Relaxed surfaces of Al2AsBi (I-42d)

Miller indices refer to the conventional cell with roughly a = 6.0 Å, c = 11.8 Å. A slab's termination, or an adsorbate's site, needn't be the most stable one. Unless it was free, the lattice is the bulk crystal's, which may come from another functional.

A (110) slab (8 Al, 4 As and 4 Bi atoms), relaxed in RPBE:
16
Lattice="7.4719 0 0 -2.4378 7.063 0 0 0 21.2701" pbc="T T F"
Bi -2.377 6.968 7.054
As 2.494 3.576 7.157
Al 0.393 2.528 7.901
Al 2.701 5.893 8.06
Al 3.538 2.637 9.231
As 3.608 0.11 9.569
Al -1.285 6.444 9.595
Bi 6.104 3.632 9.682
Bi 2.369 3.632 11.588
As 7.344 0.11 11.701
Al 2.451 6.444 11.675
Al -0.198 2.637 12.039
Al -1.035 5.893 13.21
Al 4.129 2.528 13.369
As 6.23 3.576 14.113
Bi 1.359 6.968 14.216
